Relaxed structures from a DFT study of the reaction Cl* + H* → HCl(g) (recombinative desorption) at neighbouring atoms of two dimers in one row (Si-Cl and Si-H) on otherwise H-covered Si(001)-2×1, with one Ge atom in the nearest like top site that isn't bonded to the site

They can include metastable forms and reference structures, such as a clean host or a free molecule. Learned potentials proposed many of the starting structures, and made any amorphous part.

A slab (GeH46Si111), relaxed in r2SCAN+rVV10 with the first 64 atoms held:
158
Lattice="15.3748 0 0 0 15.3748 0 0 0 25" pbc="T T F"
H 1.922 0.789 6
H 5.766 0.789 6
H 9.609 0.789 6
H 13.453 0.789 6
H 1.922 3.055 6
H 5.766 3.055 6
H 9.609 3.055 6
H 13.453 3.055 6
H 1.922 4.633 6
H 5.766 4.633 6
H 9.609 4.633 6
H 13.453 4.633 6
H 1.922 6.899 6
H 5.766 6.899 6
H 9.609 6.899 6
H 13.453 6.899 6
H 1.922 8.476 6
H 5.766 8.476 6
H 9.609 8.476 6
H 13.453 8.476 6
H 1.922 10.742 6
H 5.766 10.742 6
H 9.609 10.742 6
H 13.453 10.742 6
H 1.922 12.32 6
H 5.766 12.32 6
H 9.609 12.32 6
H 13.453 12.32 6
H 1.922 14.586 6
H 5.766 14.586 6
H 9.609 14.586 6
H 13.453 14.586 6
Si 1.922 1.922 6.968
Si 5.766 1.922 6.968
Si 9.609 1.922 6.968
Si 13.453 1.922 6.968
Si 1.922 5.766 6.968
Si 5.766 5.766 6.968
Si 9.609 5.766 6.968
Si 13.453 5.766 6.968
Si 1.922 9.609 6.968
Si 5.766 9.609 6.968
Si 9.609 9.609 6.968
Si 13.453 9.609 6.968
Si 1.922 13.453 6.968
Si 5.766 13.453 6.968
Si 9.609 13.453 6.968
Si 13.453 13.453 6.968
Si 0 1.922 8.327
Si 3.844 1.922 8.327
Si 7.687 1.922 8.327
Si 11.531 1.922 8.327
Si 0 5.766 8.327
Si 3.844 5.766 8.327
Si 7.687 5.766 8.327
Si 11.531 5.766 8.327
Si 0 9.609 8.327
Si 3.844 9.609 8.327
Si 7.687 9.609 8.327
Si 11.531 9.609 8.327
Si 0 13.453 8.327
Si 3.844 13.453 8.327
Si 7.687 13.453 8.327
Si 11.531 13.453 8.327
Si 3.88 0 9.686
Si 7.656 0.001 9.685
Si 11.568 0.001 9.68
Si 15.342 0 9.684
Si 3.872 3.842 9.679
Si 7.654 3.843 9.68
Si 11.572 3.843 9.678
Si 15.345 3.843 9.681
Si 3.879 7.692 9.684
Si 7.661 7.69 9.687
Si 11.571 7.69 9.68
Si 15.345 7.689 9.682
Si 3.869 11.533 9.681
Si 7.649 11.527 9.691
Si 11.544 11.521 9.703
Si 15.336 11.533 9.683
Si 9.613 3.819 10.944
Si 1.923 0 10.957
Si 1.922 3.844 10.958
Si 1.924 7.691 10.958
Si 9.62 7.691 10.958
Si 1.916 11.537 10.956
Si 9.583 11.506 10.998
Si 9.615 15.362 10.95
Si 5.76 3.838 11.114
Si 13.459 3.84 11.121
Si 5.77 7.706 11.125
Si 13.458 7.697 11.124
Si 5.753 11.548 11.123
Si 13.449 11.538 11.126
Si 5.769 15.372 11.13
Si 13.454 15.371 11.124
Si 9.639 5.753 12.24
Si 1.922 1.922 12.272
Si 9.611 1.909 12.272
Si 1.924 5.768 12.27
Si 1.918 9.615 12.271
Si 9.6 13.45 12.277
Si 1.922 13.456 12.277
Si 9.613 9.561 12.354
Si 5.764 1.925 12.525
Si 13.455 1.919 12.524
Si 5.74 5.77 12.494
Si 13.471 5.767 12.511
Si 5.749 9.633 12.528
Si 13.461 9.621 12.529
Si 5.784 13.457 12.542
Si 13.441 13.455 12.534
Si 7.778 5.771 13.693
Si 11.447 5.764 13.746
Si 0.11 1.922 13.766
Si 3.735 1.922 13.766
Si 7.796 1.913 13.76
Si 11.426 1.914 13.765
Si 0.116 5.768 13.766
Si 3.732 5.768 13.768
Si 0.112 9.617 13.77
Si 3.724 9.622 13.769
Si 11.459 9.662 13.804
Si 7.815 13.417 13.783
Si 11.407 13.442 13.77
Si 0.104 13.456 13.765
Si 3.74 13.456 13.765
Si 7.718 9.809 13.859
Si 8.509 7.784 14.572
Si 10.863 7.704 14.946
Si 0.718 0.001 14.986
Si 3.127 0 14.986
Si 0.719 3.844 14.984
Si 3.127 3.844 14.985
Ge 8.422 3.867 15.011
Si 10.864 3.851 14.982
Si 0.721 7.692 14.984
Si 3.13 7.694 14.984
Si 0.716 11.539 14.99
Si 3.124 11.542 14.993
Si 10.746 11.554 15.019
Si 8.392 15.366 14.979
Si 10.802 15.37 14.985
Si 8.32 11.613 15.231
H 0.183 0.004 16.38
H 3.661 0.005 16.38
H 7.864 0.009 16.376
H 11.341 0.002 16.377
H 0.183 3.848 16.378
H 3.663 3.847 16.379
H 7.851 3.908 16.436
H 11.401 3.862 16.374
H 11.204 7.643 16.397
H 0.187 7.687 16.379
H 3.665 7.692 16.377
H 0.176 11.535 16.382
H 3.662 11.535 16.385
H 11.389 11.564 16.368

A slab (GeH46Si111), relaxed in r2SCAN+rVV10 with the first 64 atoms held:
158
Lattice="15.3748 0 0 0 15.3748 0 0 0 25" pbc="T T F"
H 1.922 0.789 6
H 5.766 0.789 6
H 9.609 0.789 6
H 13.453 0.789 6
H 1.922 3.055 6
H 5.766 3.055 6
H 9.609 3.055 6
H 13.453 3.055 6
H 1.922 4.633 6
H 5.766 4.633 6
H 9.609 4.633 6
H 13.453 4.633 6
H 1.922 6.899 6
H 5.766 6.899 6
H 9.609 6.899 6
H 13.453 6.899 6
H 1.922 8.476 6
H 5.766 8.476 6
H 9.609 8.476 6
H 13.453 8.476 6
H 1.922 10.742 6
H 5.766 10.742 6
H 9.609 10.742 6
H 13.453 10.742 6
H 1.922 12.32 6
H 5.766 12.32 6
H 9.609 12.32 6
H 13.453 12.32 6
H 1.922 14.586 6
H 5.766 14.586 6
H 9.609 14.586 6
H 13.453 14.586 6
Si 1.922 1.922 6.968
Si 5.766 1.922 6.968
Si 9.609 1.922 6.968
Si 13.453 1.922 6.968
Si 1.922 5.766 6.968
Si 5.766 5.766 6.968
Si 9.609 5.766 6.968
Si 13.453 5.766 6.968
Si 1.922 9.609 6.968
Si 5.766 9.609 6.968
Si 9.609 9.609 6.968
Si 13.453 9.609 6.968
Si 1.922 13.453 6.968
Si 5.766 13.453 6.968
Si 9.609 13.453 6.968
Si 13.453 13.453 6.968
Si 0 1.922 8.327
Si 3.844 1.922 8.327
Si 7.687 1.922 8.327
Si 11.531 1.922 8.327
Si 0 5.766 8.327
Si 3.844 5.766 8.327
Si 7.687 5.766 8.327
Si 11.531 5.766 8.327
Si 0 9.609 8.327
Si 3.844 9.609 8.327
Si 7.687 9.609 8.327
Si 11.531 9.609 8.327
Si 0 13.453 8.327
Si 3.844 13.453 8.327
Si 7.687 13.453 8.327
Si 11.531 13.453 8.327
Si 3.872 0.001 9.677
Si 7.654 0.001 9.68
Si 11.573 0 9.677
Si 15.346 0 9.68
Si 3.881 3.843 9.687
Si 7.655 3.843 9.685
Si 11.565 3.842 9.682
Si 15.341 3.843 9.685
Si 3.869 7.686 9.681
Si 7.65 7.691 9.691
Si 11.545 7.698 9.702
Si 15.336 7.686 9.683
Si 3.879 11.527 9.684
Si 7.66 11.529 9.686
Si 11.571 11.528 9.68
Si 15.344 11.53 9.683
Si 9.616 0.025 10.941
Si 1.922 0 10.957
Si 1.923 3.844 10.957
Si 9.611 3.856 10.954
Si 1.916 7.682 10.956
Si 9.585 7.711 11
Si 1.924 11.527 10.958
Si 9.619 11.527 10.956
Si 5.759 0.005 11.111
Si 13.46 0.002 11.119
Si 5.771 3.846 11.133
Si 13.452 3.846 11.126
Si 5.753 7.672 11.122
Si 13.45 7.681 11.125
Si 5.77 11.514 11.126
Si 13.458 11.523 11.125
Si 9.641 13.464 12.236
Si 1.923 1.922 12.273
Si 9.611 1.932 12.272
Si 1.921 5.763 12.277
Si 9.599 5.768 12.282
Si 1.918 9.604 12.271
Si 1.925 13.451 12.27
Si 9.614 9.657 12.353
Si 5.765 1.914 12.525
Si 13.455 1.92 12.524
Si 5.782 5.763 12.542
Si 13.441 5.765 12.534
Si 5.749 9.588 12.528
Si 13.46 9.598 12.528
Si 5.741 13.451 12.494
Si 13.472 13.453 12.513
Si 7.78 13.464 13.696
Si 11.445 13.457 13.745
Si 0.11 1.921 13.765
Si 3.735 1.921 13.766
Si 7.796 1.888 13.761
Si 11.426 1.925 13.765
Si 0.104 5.763 13.765
Si 3.739 5.763 13.765
Si 7.812 5.824 13.781
Si 11.409 5.778 13.773
Si 0.112 9.602 13.77
Si 3.724 9.597 13.768
Si 11.459 9.558 13.803
Si 0.116 13.451 13.766
Si 3.733 13.451 13.768
Si 7.719 9.423 13.858
Si 8.511 11.447 14.572
Si 10.865 11.517 14.946
Si 0.719 -0.001 14.985
Si 3.128 0 14.985
Si 0.718 3.843 14.985
Si 3.127 3.843 14.986
Ge 8.387 3.844 15.012
Si 10.836 3.845 14.99
Si 0.716 7.68 14.99
Si 3.124 7.677 14.993
Si 10.744 7.668 15.02
Si 0.721 11.527 14.984
Si 3.13 11.525 14.984
Si 8.424 15.34 14.975
Si 10.828 15.366 14.977
Si 8.318 7.62 15.234
H 0.182 3.839 16.379
H 3.661 3.84 16.38
H 11.386 3.837 16.378
H 0.176 7.683 16.382
H 3.661 7.685 16.385
H 11.387 7.66 16.369
H 0.188 11.531 16.379
H 3.666 11.528 16.377
H 11.206 11.579 16.397
H 7.871 15.306 16.36
H 0.184 15.37 16.379
H 3.664 15.372 16.379
H 11.356 15.353 16.373
H 7.847 3.824 16.451

A slab (GeH46Si111), relaxed in r2SCAN+rVV10 with the first 64 atoms held:
158
Lattice="15.3748 0 0 0 15.3748 0 0 0 25" pbc="T T F"
H 1.922 0.789 6
H 5.766 0.789 6
H 9.609 0.789 6
H 13.453 0.789 6
H 1.922 3.055 6
H 5.766 3.055 6
H 9.609 3.055 6
H 13.453 3.055 6
H 1.922 4.633 6
H 5.766 4.633 6
H 9.609 4.633 6
H 13.453 4.633 6
H 1.922 6.899 6
H 5.766 6.899 6
H 9.609 6.899 6
H 13.453 6.899 6
H 1.922 8.476 6
H 5.766 8.476 6
H 9.609 8.476 6
H 13.453 8.476 6
H 1.922 10.742 6
H 5.766 10.742 6
H 9.609 10.742 6
H 13.453 10.742 6
H 1.922 12.32 6
H 5.766 12.32 6
H 9.609 12.32 6
H 13.453 12.32 6
H 1.922 14.586 6
H 5.766 14.586 6
H 9.609 14.586 6
H 13.453 14.586 6
Si 1.922 1.922 6.968
Si 5.766 1.922 6.968
Si 9.609 1.922 6.968
Si 13.453 1.922 6.968
Si 1.922 5.766 6.968
Si 5.766 5.766 6.968
Si 9.609 5.766 6.968
Si 13.453 5.766 6.968
Si 1.922 9.609 6.968
Si 5.766 9.609 6.968
Si 9.609 9.609 6.968
Si 13.453 9.609 6.968
Si 1.922 13.453 6.968
Si 5.766 13.453 6.968
Si 9.609 13.453 6.968
Si 13.453 13.453 6.968
Si 0 1.922 8.327
Si 3.844 1.922 8.327
Si 7.687 1.922 8.327
Si 11.531 1.922 8.327
Si 0 5.766 8.327
Si 3.844 5.766 8.327
Si 7.687 5.766 8.327
Si 11.531 5.766 8.327
Si 0 9.609 8.327
Si 3.844 9.609 8.327
Si 7.687 9.609 8.327
Si 11.531 9.609 8.327
Si 0 13.453 8.327
Si 3.844 13.453 8.327
Si 7.687 13.453 8.327
Si 11.531 13.453 8.327
Si 3.876 0 9.682
Si 7.657 0 9.684
Si 11.567 0 9.681
Si 15.344 0 9.682
Si 3.877 3.843 9.684
Si 7.656 3.844 9.684
Si 11.565 3.843 9.683
Si 15.342 3.843 9.683
Si 3.875 7.688 9.683
Si 7.657 7.688 9.687
Si 11.561 7.689 9.687
Si 15.341 7.687 9.683
Si 3.875 11.531 9.683
Si 7.655 11.53 9.686
Si 11.56 11.53 9.687
Si 15.341 11.531 9.683
Si 1.922 0 10.957
Si 9.614 0.002 10.954
Si 1.922 3.844 10.958
Si 9.61 3.842 10.958
Si 1.921 7.687 10.957
Si 9.608 7.691 10.969
Si 1.92 11.531 10.957
Si 9.606 11.528 10.967
Si 5.765 0 11.122
Si 13.456 0 11.122
Si 5.766 3.842 11.125
Si 13.454 3.843 11.124
Si 5.764 7.688 11.123
Si 13.453 7.688 11.124
Si 5.764 11.532 11.124
Si 13.452 11.532 11.125
Si 1.922 1.922 12.273
Si 9.61 1.92 12.274
Si 1.921 5.765 12.273
Si 9.612 5.765 12.276
Si 1.919 9.609 12.273
Si 9.61 9.61 12.3
Si 1.921 13.453 12.273
Si 9.613 13.455 12.272
Si 5.763 1.919 12.526
Si 13.454 1.92 12.525
Si 5.758 5.767 12.523
Si 13.455 5.765 12.524
Si 5.753 9.61 12.524
Si 13.455 9.609 12.526
Si 5.76 13.454 12.523
Si 13.455 13.455 12.525
Si 0.109 1.921 13.766
Si 3.733 1.921 13.767
Si 7.795 1.9 13.76
Si 11.424 1.919 13.767
Si 0.108 5.765 13.766
Si 3.732 5.766 13.768
Si 7.787 5.777 13.755
Si 11.428 5.764 13.767
Si 0.109 9.609 13.768
Si 3.728 9.609 13.768
Si 7.767 9.616 13.785
Si 11.435 9.61 13.778
Si 0.109 13.454 13.766
Si 3.733 13.453 13.767
Si 7.791 13.457 13.756
Si 11.426 13.456 13.764
Si 8.422 7.689 14.934
Si 8.423 11.541 14.936
Si 0.717 0 14.986
Si 3.125 0 14.987
Si 0.717 3.843 14.986
Si 3.125 3.843 14.987
Ge 8.401 3.841 15.021
Si 10.847 3.842 14.992
Si 0.716 7.687 14.987
Si 3.124 7.687 14.988
Si 10.821 7.685 14.987
Si 0.716 11.532 14.986
Si 3.124 11.532 14.988
Si 10.821 11.536 14.985
Si 8.404 15.366 14.986
Si 10.812 15.373 14.987
H 0.181 0 16.38
H 3.661 0 16.381
H 0.181 3.843 16.379
H 3.66 3.844 16.38
H 11.392 3.842 16.382
H 0.179 7.686 16.38
H 3.659 7.688 16.381
H 11.346 7.677 16.383
H 0.18 11.532 16.38
H 3.66 11.531 16.381
H 11.347 11.546 16.381
H 7.864 15.368 16.378
H 11.347 15.373 16.381
H 7.847 3.842 16.453
